Relaxed structures from a DFT study of Si in place of Hf at the 180° domain wall on (010) in polar orthorhombic (Pca21) Hf0.5Zr0.5O2

They can include metastable forms and reference structures, such as a clean host or a free molecule. Learned potentials proposed many of the starting structures, and made any amorphous part.

The defect with the wall at one place (Hf27O112SiZr28), relaxed in r2SCAN+rVV10:
168
Lattice="5.0629 5.2509 0 -5.0629 5.2509 0 0.001 0.0001 35.2089" pbc="T T T"
O -1.26 1.384 0.216
O -3.807 6.517 0.219
O 1.255 6.515 0.222
O -1.26 6.635 0.219
Hf 0.031 2.813 1.152
Zr -2.502 5.086 1.156
Zr 2.561 5.086 1.157
Hf 0.031 8.064 1.151
O -3.158 3.282 2.11
O 1.905 3.282 2.111
O -0.618 4.566 2.139
O -0.617 9.817 2.138
O -0.608 1.941 2.882
O -3.152 5.908 2.907
O 1.912 5.908 2.908
O -0.606 7.193 2.883
Zr 2.575 7.713 3.85
Hf 0.044 0.182 3.858
Hf 0.044 5.433 3.858
Zr -2.487 7.713 3.85
O -1.218 3.869 4.822
O -3.764 4.02 4.819
O 1.298 4.02 4.819
O -1.218 9.121 4.821
O 1.302 1.395 5.238
O -1.215 6.493 5.236
O 3.848 6.494 5.236
O 1.302 6.647 5.239
Hf 0.039 2.805 6.19
Zr -2.492 5.088 6.196
Zr 2.571 5.088 6.196
Hf 0.039 8.056 6.19
O -3.163 3.284 7.15
O 1.9 3.284 7.15
O -0.619 4.562 7.175
O -0.619 9.813 7.175
O -0.63 1.94 7.919
O -3.171 5.903 7.947
O 1.892 5.903 7.947
O -0.63 7.191 7.919
Hf 0.013 0.186 8.896
Hf 0.013 5.437 8.896
Zr -2.521 7.706 8.89
Zr 2.542 7.706 8.89
O 1.234 3.887 9.835
O -1.281 4.004 9.837
O 3.782 4.004 9.838
O 1.234 9.139 9.835
O 1.263 1.38 10.28
O -1.253 6.512 10.282
O 3.81 6.512 10.282
O 1.263 6.631 10.28
Hf -0.032 2.81 11.21
Zr -2.562 5.081 11.215
Zr 2.5 5.081 11.216
Hf -0.032 8.061 11.211
O -1.908 3.279 12.172
O 3.155 3.28 12.174
O 0.613 4.56 12.2
O 0.615 9.81 12.202
O 0.595 1.934 12.939
O 0.594 7.186 12.94
O -1.925 5.906 12.964
O 3.137 5.908 12.964
Hf -0.068 0.177 13.916
Hf -0.068 5.425 13.915
Zr -2.6 7.711 13.908
Zr 2.463 7.714 13.908
O 1.189 3.857 14.887
O -1.328 4.024 14.887
O 3.737 4.025 14.891
O 1.186 9.111 14.895
O -1.331 1.402 15.29
O -3.878 6.478 15.294
O 1.185 6.484 15.29
O -1.33 6.654 15.292
Hf -0.069 2.795 16.258
Zr -2.595 5.087 16.263
Zr 2.46 5.09 16.257
Hf -0.069 8.048 16.251
O -1.901 3.297 17.244
O 3.171 3.31 17.248
O 0.619 4.541 17.256
O 0.641 9.771 17.297
O 0.613 1.912 17.957
O -1.909 5.931 17.974
O 3.154 5.935 17.974
O 0.608 7.166 17.957
Hf -0.097 0.17 18.955
Hf -0.081 5.417 18.954
Zr -2.607 7.718 18.951
Zr 2.42 7.717 18.951
O 1.166 3.843 19.927
O -1.364 4.043 19.924
O 3.71 4.054 19.953
O 1.141 9.076 20.044
O -1.359 1.418 20.309
O 1.172 6.436 20.315
O -3.898 6.452 20.324
O -1.335 6.667 20.311
Hf -0.097 2.787 21.263
Zr -2.626 5.08 21.314
Zr 2.463 5.089 21.326
Hf -0.099 8.02 21.372
O -1.874 3.315 22.266
O 3.136 3.253 22.256
O 0.71 4.433 22.353
O 0.595 9.787 22.569
O 0.504 1.789 22.947
O -1.762 5.931 22.899
O 0.779 7.08 22.92
O 3.373 5.852 23.024
Si -0.151 0.234 23.796
Zr -2.712 7.583 23.882
Hf -0.034 5.395 23.966
Zr 2.541 7.687 23.991
O 4.105 4.281 24.854
O -3.961 6.048 24.948
O 1.337 3.702 25.009
O -1.23 4.092 24.964
O 1.458 8.783 25.221
O 1.196 6.309 25.312
O -1.4 6.734 25.283
O -1.295 1.5 25.369
Zr -2.647 5.078 26.295
Zr 2.637 5.104 26.26
Hf -0.022 7.998 26.301
Hf -0.055 2.854 26.363
O -1.794 8.605 27.247
O 0.769 4.523 27.348
O -1.747 3.393 27.381
O 0.696 9.746 27.364
O 0.813 1.824 27.859
O -1.772 5.972 27.973
O 3.28 5.977 27.995
O 0.731 7.155 27.988
Hf -0.006 0.168 29.002
Hf -0.004 5.415 28.975
Zr -2.515 7.72 28.956
Zr 2.517 7.724 29.008
O 1.246 3.834 29.971
O 3.791 4.037 29.959
O -1.27 4.052 29.998
O 1.245 9.104 29.995
O -3.821 6.494 30.333
O -1.274 1.412 30.373
O 1.238 6.475 30.374
O -1.281 6.67 30.365
Hf -0.016 2.813 31.338
Zr -2.552 5.103 31.345
Zr 2.511 5.085 31.342
Hf -0.021 8.05 31.341
O -1.876 3.295 32.308
O 0.65 4.562 32.33
O -1.875 8.539 32.301
O 0.636 9.821 32.323
O 0.659 1.935 33.055
O -1.866 5.913 33.09
O 3.19 5.912 33.086
O 0.65 7.192 33.065
Hf -0.004 0.188 34.041
Hf -0.001 5.438 34.045
Zr -2.532 7.712 34.037
Zr 2.53 7.713 34.035
O -1.229 3.894 34.986
O -3.777 4.007 34.986
O 1.286 4.006 34.988
O -1.23 9.145 34.984

The defect with the wall at one place (Hf27O112SiZr28), relaxed in r2SCAN+rVV10:
168
Lattice="5.0629 5.2509 0 -5.0629 5.2509 0 0.001 0.0001 35.2089" pbc="T T T"
O -1.188 1.369 0.233
O -3.735 6.5 0.234
O 1.328 6.5 0.234
O -1.188 6.62 0.233
Hf 0.11 2.798 1.164
Zr -2.422 5.068 1.168
Zr 2.64 5.068 1.169
Hf 0.111 8.049 1.165
O -3.073 3.267 2.13
O 1.99 3.266 2.128
O -0.532 4.548 2.156
O -0.534 9.797 2.16
O -0.507 1.919 2.894
O -3.05 5.897 2.918
O 2.012 5.895 2.92
O -0.505 7.169 2.896
Hf -4.9 5.412 3.871
Hf 0.161 5.409 3.872
Zr -2.368 7.699 3.862
Zr 2.694 7.699 3.865
O -1.089 3.841 4.845
O -3.638 4.012 4.847
O 1.427 4.007 4.846
O -1.089 9.094 4.855
O -1.086 6.469 5.249
O -3.633 6.638 5.249
O -1.086 1.212 5.251
O 1.43 6.633 5.252
Hf 0.172 2.781 6.216
Zr -2.357 5.076 6.221
Zr 2.704 5.065 6.216
Hf 0.175 8.032 6.213
O -3.043 3.279 7.189
O 2.009 3.28 7.209
O -0.501 4.529 7.212
O -0.524 9.759 7.253
O -0.502 1.887 7.916
O -3.036 5.918 7.943
O 2.033 5.903 7.945
O -0.483 7.156 7.924
Zr -2.342 2.435 8.901
Hf -4.863 5.411 8.923
Hf 0.211 5.392 8.912
Zr -2.309 7.714 8.926
O -1.033 3.808 9.863
O -3.591 4.003 9.855
O 1.474 4.016 9.906
O -1.031 9.089 10.01
O -1.044 1.207 10.316
O -1.039 6.437 10.266
O -3.589 6.636 10.278
O 1.463 6.627 10.3
Zr -2.296 5.029 11.178
Hf 0.212 2.756 11.28
Zr 2.731 5.102 11.306
Hf 0.236 8.03 11.326
O -2.931 3.22 12.163
O 2.058 3.287 12.196
O -0.491 4.468 12.234
O -0.284 9.835 12.443
O -3.019 5.86 12.917
O -0.593 7.161 12.931
O 1.943 5.891 12.975
O -0.322 1.72 13.051
Si -4.508 5.513 13.616
Hf 0.002 5.431 13.958
Zr 2.603 7.641 13.984
Zr -2.487 7.761 13.975
O -3.925 4.17 14.68
O -1.29 3.898 14.841
O 1.229 4.022 14.882
O -1.352 9.03 15.017
O 1.155 1.313 15.094
O 1.206 6.682 15.248
O -1.299 6.471 15.296
O 3.706 6.627 15.462
Hf -0.037 2.802 16.24
Zr -2.607 5.1 16.213
Zr 2.568 5.102 16.23
Hf -0.038 8.076 16.245
O 1.83 8.56 17.13
O 1.81 3.268 17.211
O -0.73 4.542 17.231
O 4.38 4.561 17.281
O -3.25 5.938 17.935
O -0.689 7.179 17.935
O -0.658 1.957 18.002
O 1.837 5.932 17.96
Hf -0.001 5.424 18.917
Zr -2.536 7.729 18.927
Zr 2.537 7.724 18.909
Hf -0.003 0.195 18.961
O -1.253 3.868 19.913
O -3.79 4.029 19.886
O 1.263 4.033 19.905
O -1.254 9.116 19.919
O 1.276 1.401 20.32
O -1.243 6.487 20.301
O 3.804 6.505 20.33
O 1.272 6.657 20.303
Hf 0.014 2.812 21.275
Zr -2.51 5.09 21.277
Zr 2.542 5.092 21.281
Hf 0.02 8.056 21.269
O 1.883 3.287 22.238
O 1.885 8.537 22.233
O -0.633 4.567 22.265
O -0.629 9.82 22.26
O -0.63 1.943 23.007
O -3.17 5.908 23.032
O 1.887 5.912 23.031
O -0.635 7.19 22.997
Hf 0.024 0.186 23.979
Hf 0.022 5.439 23.984
Zr -2.511 7.712 23.973
Zr 2.554 7.713 23.973
O 1.254 3.893 24.925
O -1.261 4.005 24.93
O 3.802 4.004 24.928
O 1.255 9.143 24.925
O 1.285 1.381 25.368
O -1.231 6.516 25.369
O 3.83 6.515 25.37
O 1.284 6.632 25.367
Hf -0.002 2.809 26.304
Zr -2.533 5.085 26.309
Zr 2.531 5.084 26.308
Hf -0.001 8.061 26.304
O -1.87 3.28 27.264
O 0.653 4.561 27.292
O -1.87 8.531 27.264
O 0.653 9.812 27.291
O 0.647 1.938 28.035
O 0.647 7.189 28.035
O -1.87 5.903 28.06
O 3.193 5.902 28.061
Hf 0 0.177 29.012
Hf 0.001 5.428 29.012
Zr -2.53 7.707 29.004
Zr 2.533 7.707 29.004
O 1.268 3.863 29.978
O -1.249 4.014 29.977
O 3.814 4.014 29.977
O 1.267 9.114 29.978
O -1.252 1.391 30.394
O -3.798 6.485 30.391
O 1.265 6.485 30.391
O -1.252 6.642 30.394
Hf 0.016 2.796 31.349
Hf 0.016 8.047 31.349
Zr -2.516 5.082 31.355
Zr 2.547 5.082 31.355
O -1.839 3.278 32.311
O -4.381 4.551 32.336
O 0.682 4.551 32.335
O -1.839 8.529 32.311
O 0.698 1.931 33.077
O -1.823 5.894 33.106
O 3.24 5.894 33.106
O 0.698 7.182 33.077
Hf 0.059 0.176 34.057
Hf 0.059 5.428 34.057
Zr -2.471 7.696 34.05
Zr 2.592 7.696 34.05
O -1.159 3.876 34.997
O -3.707 3.993 35.001
O 1.356 3.994 35
O -1.159 9.127 34.998

The defect with the wall at one place (Hf27O112SiZr28), relaxed in r2SCAN+rVV10:
168
Lattice="5.0629 5.2509 0 -5.0629 5.2509 0 0.001 0.0001 35.2089" pbc="T T T"
O -1.276 1.381 0.225
O -3.824 6.513 0.228
O 1.239 6.513 0.228
O -1.277 6.632 0.225
Hf 0.014 2.81 1.158
Zr -2.518 5.083 1.163
Zr 2.545 5.082 1.163
Hf 0.014 8.061 1.158
O 1.888 3.279 2.117
O -0.634 4.562 2.145
O 1.888 8.53 2.117
O -0.634 9.813 2.145
O -0.623 1.938 2.889
O -3.168 5.904 2.914
O 1.895 5.905 2.914
O -0.623 7.189 2.889
Hf 0.028 0.178 3.864
Hf 0.028 5.429 3.864
Zr -2.504 7.71 3.856
Zr 2.559 7.709 3.856
O -1.234 3.866 4.828
O -3.78 4.016 4.826
O 1.282 4.016 4.826
O -1.234 9.117 4.828
O 1.286 1.392 5.245
O -1.231 6.49 5.242
O 3.832 6.49 5.242
O 1.286 6.643 5.245
Hf 0.023 2.801 6.196
Zr -2.508 5.085 6.202
Zr 2.555 5.085 6.203
Hf 0.022 8.052 6.197
O 1.885 3.28 7.156
O -0.635 4.558 7.182
O 1.883 8.533 7.159
O -0.636 9.809 7.182
O -0.647 1.937 7.924
O -0.647 7.187 7.925
O -3.188 5.899 7.954
O 1.876 5.9 7.954
Hf -0.003 0.183 8.902
Hf -0.003 5.432 8.902
Zr -2.538 7.701 8.896
Zr 2.527 7.705 8.897
O 1.219 3.881 9.839
O -1.297 4.001 9.845
O 3.767 4.001 9.847
O 1.216 9.137 9.847
O 1.247 1.373 10.289
O -1.267 6.51 10.288
O 3.794 6.508 10.286
O 1.247 6.629 10.285
Hf -0.049 2.804 11.222
Zr -2.573 5.076 11.226
Zr 2.483 5.079 11.219
Hf -0.048 8.057 11.214
O -1.922 3.274 12.184
O 3.151 3.287 12.188
O 0.601 4.56 12.198
O 0.62 9.791 12.237
O 0.584 1.929 12.946
O 0.58 7.184 12.946
O -1.937 5.911 12.962
O 3.127 5.915 12.961
Hf -0.097 0.172 13.921
Hf -0.081 5.42 13.919
Zr -2.606 7.711 13.917
Zr 2.421 7.709 13.917
O 1.17 3.849 14.885
O -1.359 4.032 14.88
O 3.714 4.044 14.911
O 1.144 9.082 15.001
O -1.355 1.409 15.279
O 1.175 6.439 15.284
O -3.894 6.456 15.293
O -1.331 6.659 15.281
Hf -0.094 2.787 16.224
Zr -2.621 5.077 16.273
Zr 2.467 5.084 16.287
Hf -0.094 8.021 16.333
O -1.874 3.312 17.224
O -1.927 8.5 17.215
O 0.711 4.432 17.312
O 0.594 9.788 17.528
O 0.499 1.789 17.912
O -1.765 5.925 17.864
O 0.775 7.082 17.886
O 3.369 5.848 17.988
Si -0.152 0.234 18.757
Zr -2.711 7.58 18.843
Hf -0.034 5.394 18.928
Zr 2.542 7.685 18.953
O 4.107 4.28 19.816
O -1.228 4.091 19.926
O -3.961 6.047 19.91
O 1.339 3.701 19.97
O -1.399 6.734 20.244
O 1.461 8.781 20.183
O -1.295 1.499 20.331
O 1.197 6.307 20.275
Zr 2.638 5.103 21.221
Hf -0.052 2.852 21.323
Zr -2.645 5.078 21.257
Hf -0.019 7.996 21.262
O -1.789 8.606 22.21
O -1.741 3.393 22.346
O 0.775 4.518 22.312
O 0.703 9.74 22.329
O 0.817 1.819 22.815
O -1.769 5.972 22.931
O 0.734 7.151 22.947
O 3.283 5.977 22.954
Hf -0.005 5.411 23.935
Zr -2.516 7.721 23.916
Hf -0.008 0.165 23.962
Zr 2.515 7.724 23.967
O 1.245 3.826 24.939
O 3.789 4.042 24.927
O -1.272 4.057 24.968
O 1.243 9.096 24.963
O -1.275 1.419 25.33
O -3.822 6.485 25.289
O 1.236 6.465 25.331
O -1.283 6.677 25.322
Hf -0.014 2.807 26.303
Zr -2.551 5.106 26.31
Zr 2.513 5.088 26.307
Hf -0.019 8.044 26.306
O -1.845 3.311 27.296
O 0.681 4.541 27.319
O -1.845 8.555 27.287
O 0.668 9.799 27.312
O 0.68 1.912 27.996
O -1.844 5.933 28.03
O 3.212 5.931 28.026
O 0.67 7.169 28.007
Hf -0.023 0.176 29.004
Hf -0.02 5.426 29.008
Zr -2.552 7.72 28.999
Zr 2.51 7.721 28.997
O 1.231 3.859 29.982
O -1.284 4.032 29.981
O 3.778 4.031 29.978
O 1.231 9.112 29.98
O -1.289 1.403 30.382
O -3.836 6.489 30.38
O 1.226 6.488 30.384
O -1.289 6.653 30.385
Hf -0.032 2.805 31.345
Hf -0.031 8.056 31.344
Zr -2.564 5.09 31.35
Zr 2.5 5.089 31.351
O -1.895 3.284 32.307
O 0.625 4.562 32.333
O -1.894 8.535 32.306
O 0.624 9.814 32.331
O 0.631 1.938 33.071
O -1.891 5.906 33.1
O 3.172 5.907 33.099
O 0.631 7.19 33.072
Hf -0.02 5.436 34.05
Zr -2.55 7.709 34.043
Zr 2.513 7.709 34.043
Hf -0.019 0.185 34.05
O -1.246 3.89 34.99
O -3.794 4.004 34.994
O 1.269 4.004 34.994
O -1.246 9.141 34.99

The defect with the wall at one place (Hf27O112SiZr28), relaxed in r2SCAN+rVV10:
168
Lattice="5.0629 5.2509 0 -5.0629 5.2509 0 0.001 0.0001 35.2089" pbc="T T T"
O -1.274 1.379 0.224
O -3.822 6.512 0.228
O 1.241 6.512 0.228
O -1.274 6.63 0.224
Hf 0.015 2.809 1.159
Zr -2.517 5.083 1.165
Zr 2.546 5.083 1.165
Hf 0.015 8.06 1.159
O 1.886 3.281 2.12
O -0.636 4.561 2.148
O 1.886 8.532 2.12
O -0.636 9.812 2.148
O -0.625 1.938 2.888
O -3.168 5.907 2.913
O 1.895 5.907 2.913
O -0.625 7.189 2.888
Hf 0.03 0.179 3.865
Hf 0.03 5.43 3.865
Zr -2.501 7.713 3.858
Zr 2.561 7.713 3.858
O -1.232 3.864 4.837
O -3.778 4.025 4.835
O 1.284 4.025 4.835
O -1.232 9.115 4.836
O 1.286 1.403 5.243
O -1.23 6.486 5.24
O 3.833 6.486 5.24
O 1.286 6.654 5.243
Hf 0.02 2.801 6.203
Zr -2.511 5.093 6.21
Zr 2.552 5.093 6.21
Hf 0.02 8.052 6.203
O 1.855 3.301 7.183
O -0.666 4.544 7.211
O 1.854 8.553 7.185
O -0.664 9.797 7.209
O -0.666 1.922 7.91
O -3.209 5.924 7.937
O 1.853 5.924 7.937
O -0.667 7.173 7.909
Hf 0.013 0.178 8.909
Hf 0.011 5.429 8.908
Zr -2.52 7.717 8.901
Zr 2.545 7.718 8.901
O -1.249 3.862 9.882
O -3.79 4.03 9.885
O 1.269 4.029 9.876
O -1.247 9.115 9.876
O 1.273 1.402 10.288
O -1.244 6.491 10.281
O 3.82 6.489 10.283
O 1.273 6.658 10.286
Hf 0.01 2.806 11.25
Hf 0.007 8.059 11.242
Zr -2.519 5.095 11.257
Zr 2.539 5.092 11.25
O 1.871 3.284 12.206
O -0.648 4.567 12.223
O 1.845 8.556 12.236
O -0.66 9.816 12.231
O -0.678 1.943 12.97
O -3.208 5.905 13.01
O 1.854 5.917 12.99
O -0.669 7.197 12.963
Hf -0.026 0.192 13.944
Hf -0.016 5.448 13.947
Zr -2.542 7.716 13.952
Zr 2.489 7.709 13.96
O 1.2 3.894 14.874
O -1.324 4.016 14.871
O 3.749 4.021 14.901
O 1.171 9.147 14.987
O 1.229 1.378 15.337
O -1.274 6.518 15.326
O 3.774 6.516 15.317
O 1.228 6.622 15.333
Hf -0.08 2.809 16.23
Zr -2.596 5.092 16.264
Zr 2.488 5.075 16.276
Hf -0.064 8.064 16.348
O 3.106 3.22 17.185
O -1.925 3.286 17.181
O 0.678 4.468 17.286
O 0.547 9.833 17.517
O -1.809 5.89 17.91
O 0.71 7.122 17.942
O 0.431 1.827 17.962
O 3.303 5.828 18.008
Si -0.194 0.276 18.789
Zr -2.707 7.565 18.849
Hf -0.031 5.4 18.941
Zr 2.538 7.687 18.942
O 4.104 4.264 19.819
O -1.222 4.072 19.918
O -3.948 6.055 19.927
O 1.343 3.706 19.959
O 1.464 8.785 20.175
O -1.257 1.464 20.279
O 1.211 6.31 20.289
O -1.389 6.722 20.256
Zr 2.642 5.087 21.218
Hf -0.038 2.834 21.312
Zr -2.633 5.067 21.254
Hf -0.009 7.992 21.26
O -1.786 8.591 22.209
O -1.735 3.364 22.326
O 0.776 4.504 22.305
O 0.713 9.729 22.33
O 0.821 1.812 22.817
O -1.768 5.952 22.937
O 3.294 5.967 22.942
O 0.736 7.141 22.948
Hf 0.003 5.4 23.932
Zr -2.509 7.708 23.916
Hf 0 0.156 23.96
Zr 2.521 7.715 23.961
O 1.252 3.817 24.936
O 3.796 4.032 24.923
O -1.266 4.044 24.96
O 1.251 9.087 24.961
O -1.269 1.409 25.323
O -3.815 6.475 25.29
O 1.245 6.455 25.327
O -1.274 6.665 25.322
Hf -0.008 2.797 26.3
Zr -2.543 5.095 26.308
Zr 2.52 5.079 26.305
Hf -0.012 8.035 26.304
O -1.838 3.302 27.293
O 0.686 4.533 27.315
O -1.838 8.547 27.285
O 0.674 9.79 27.31
O 0.685 1.905 27.994
O -1.839 5.925 28.028
O 3.218 5.924 28.023
O 0.677 7.16 28.004
Hf -0.017 0.169 29.002
Hf -0.015 5.418 29.006
Zr -2.548 7.713 28.997
Zr 2.515 7.714 28.996
O 1.236 3.853 29.98
O -1.28 4.026 29.979
O 3.782 4.025 29.976
O 1.236 9.106 29.979
O -1.285 1.397 30.38
O -3.832 6.484 30.378
O 1.231 6.482 30.381
O -1.285 6.648 30.382
Hf -0.028 2.8 31.344
Hf -0.027 8.052 31.343
Zr -2.56 5.085 31.35
Zr 2.504 5.085 31.35
O -1.891 3.28 32.306
O 0.629 4.558 32.331
O -1.89 8.531 32.306
O 0.628 9.81 32.331
O 0.635 1.934 33.07
O -1.888 5.903 33.098
O 3.176 5.904 33.098
O 0.635 7.186 33.07
Hf -0.017 0.183 34.05
Hf -0.017 5.434 34.049
Zr -2.547 7.707 34.043
Zr 2.515 7.707 34.044
O -1.244 3.889 34.991
O -3.792 4.003 34.994
O 1.271 4.002 34.994
O -1.245 9.14 34.991

The defect with the wall at one place (Hf27O112SiZr28), relaxed in r2SCAN+rVV10:
168
Lattice="5.0629 5.2509 0 -5.0629 5.2509 0 0.001 0.0001 35.2089" pbc="T T T"
O -1.229 1.376 0.221
O -3.776 6.506 0.222
O 1.287 6.506 0.222
O -1.229 6.627 0.221
Hf 0.069 2.804 1.153
Zr -2.464 5.074 1.156
Zr 2.599 5.074 1.156
Hf 0.069 8.055 1.153
O -3.114 3.272 2.116
O 1.949 3.271 2.116
O -0.574 4.553 2.146
O -0.574 9.804 2.146
O -0.549 1.924 2.883
O -3.093 5.9 2.907
O 1.97 5.9 2.907
O -0.548 7.175 2.883
Hf 0.118 0.165 3.86
Hf 0.118 5.416 3.86
Zr -2.413 7.704 3.851
Zr 2.65 7.703 3.85
O -1.134 3.848 4.835
O -3.681 4.013 4.833
O 1.382 4.013 4.832
O -1.133 9.099 4.836
O -1.131 1.221 5.237
O -1.131 6.472 5.237
O -3.677 6.64 5.238
O 1.386 6.64 5.238
Hf 0.128 2.786 6.2
Zr -2.402 5.075 6.205
Zr 2.66 5.075 6.205
Hf 0.128 8.037 6.2
O -3.094 3.284 7.186
O 1.969 3.283 7.185
O -0.551 4.527 7.211
O -0.553 9.776 7.214
O -0.538 1.899 7.906
O -3.079 5.91 7.931
O 1.984 5.908 7.933
O -0.536 7.149 7.907
Hf -4.905 5.405 8.905
Hf 0.157 5.403 8.906
Zr -2.373 7.701 8.895
Zr 2.689 7.701 8.897
O -1.091 3.832 9.884
O -3.64 4.017 9.887
O 1.426 4.012 9.886
O -1.09 9.085 9.894
O -1.087 1.205 10.28
O -1.087 6.462 10.28
O -3.634 6.64 10.278
O 1.429 6.636 10.281
Hf 0.17 2.777 11.252
Zr -2.359 5.074 11.258
Zr 2.702 5.065 11.252
Hf 0.173 8.027 11.251
O -3.046 3.276 12.224
O 2.004 3.278 12.246
O -0.507 4.525 12.25
O -0.528 9.755 12.287
O -0.51 1.883 12.949
O -3.044 5.916 12.977
O 2.023 5.901 12.978
O -0.491 7.152 12.96
Hf 0.205 5.387 13.949
Zr 2.715 7.682 13.936
Hf -4.871 5.407 13.957
Zr -2.32 7.711 13.962
O -1.038 3.805 14.899
O -3.6 3.996 14.883
O 1.468 4.015 14.942
O -1.041 9.087 15.037
O -1.054 1.202 15.346
O -1.046 6.437 15.306
O -3.599 6.63 15.313
O 1.456 6.617 15.335
Zr -2.306 5.024 16.214
Hf 0.201 2.75 16.319
Zr 2.726 5.101 16.345
Hf 0.227 8.025 16.348
O -2.917 3.197 17.166
O 2.069 3.272 17.218
O -0.487 4.47 17.273
O -0.269 9.829 17.44
O -3.029 5.839 17.958
O 1.927 5.877 18.032
O -0.589 7.158 17.976
O -0.34 1.71 18.075
Si -4.526 5.485 18.653
Hf -0.003 5.442 18.998
Zr 2.583 7.655 19.006
Zr -2.492 7.766 19.004
O 1.136 9.275 19.663
O 1.182 3.86 19.893
O -1.331 4.022 19.875
O 3.687 3.976 19.941
O 1.118 1.235 20.103
O 1.187 6.696 20.299
O -1.322 6.532 20.354
O 3.669 6.619 20.465
Hf -0.092 2.768 21.232
Hf -0.078 8.151 21.209
Zr -2.609 5.099 21.269
Zr 2.487 5.101 21.262
O -1.946 3.326 22.216
O 0.579 4.567 22.223
O 0.613 9.822 22.219
O 3.168 3.317 22.262
O 0.63 1.911 22.913
O -1.94 5.924 23
O 3.126 5.914 23.035
O 0.577 7.207 22.958
Hf -0.068 5.447 23.925
Zr 2.443 7.72 23.943
Hf -0.075 0.187 23.961
Zr -2.59 7.726 23.96
O 1.193 3.869 24.918
O -1.323 4.038 24.919
O 3.745 4.039 24.943
O 1.188 9.129 24.922
O 1.185 1.243 25.318
O -1.32 1.418 25.33
O 1.189 6.497 25.326
O -1.327 6.667 25.334
Hf -0.057 2.813 26.29
Zr -2.584 5.102 26.294
Zr 2.472 5.106 26.3
Hf -0.054 8.059 26.297
O -1.887 3.311 27.272
O 3.176 3.31 27.278
O 0.636 4.552 27.299
O 0.64 9.8 27.301
O 0.641 1.928 27.996
O -1.877 5.928 28.024
O 3.185 5.929 28.025
O 0.642 7.179 28.002
Hf -0.034 0.182 28.997
Hf -0.035 5.433 29
Zr -2.566 7.719 28.991
Zr 2.498 7.721 28.991
O 1.228 3.865 29.971
O -1.288 4.029 29.97
O 3.776 4.03 29.97
O 1.228 9.115 29.972
O -1.292 1.404 30.376
O -3.839 6.489 30.373
O 1.225 6.489 30.375
O -1.292 6.654 30.377
Hf -0.024 2.803 31.339
Zr -2.557 5.091 31.344
Zr 2.507 5.091 31.344
Hf -0.024 8.054 31.338
O -1.877 3.286 32.301
O 0.644 4.558 32.326
O -1.877 8.537 32.301
O 0.644 9.809 32.326
O 0.661 1.936 33.063
O -1.86 5.902 33.093
O 3.203 5.902 33.092
O 0.66 7.188 33.064
Hf 0.019 0.183 34.046
Hf 0.019 5.434 34.046
Zr -2.511 7.703 34.039
Zr 2.552 7.703 34.039
O -1.2 3.883 34.985
O -3.748 4 34.989
O 1.315 4 34.989
O -1.2 9.134 34.985
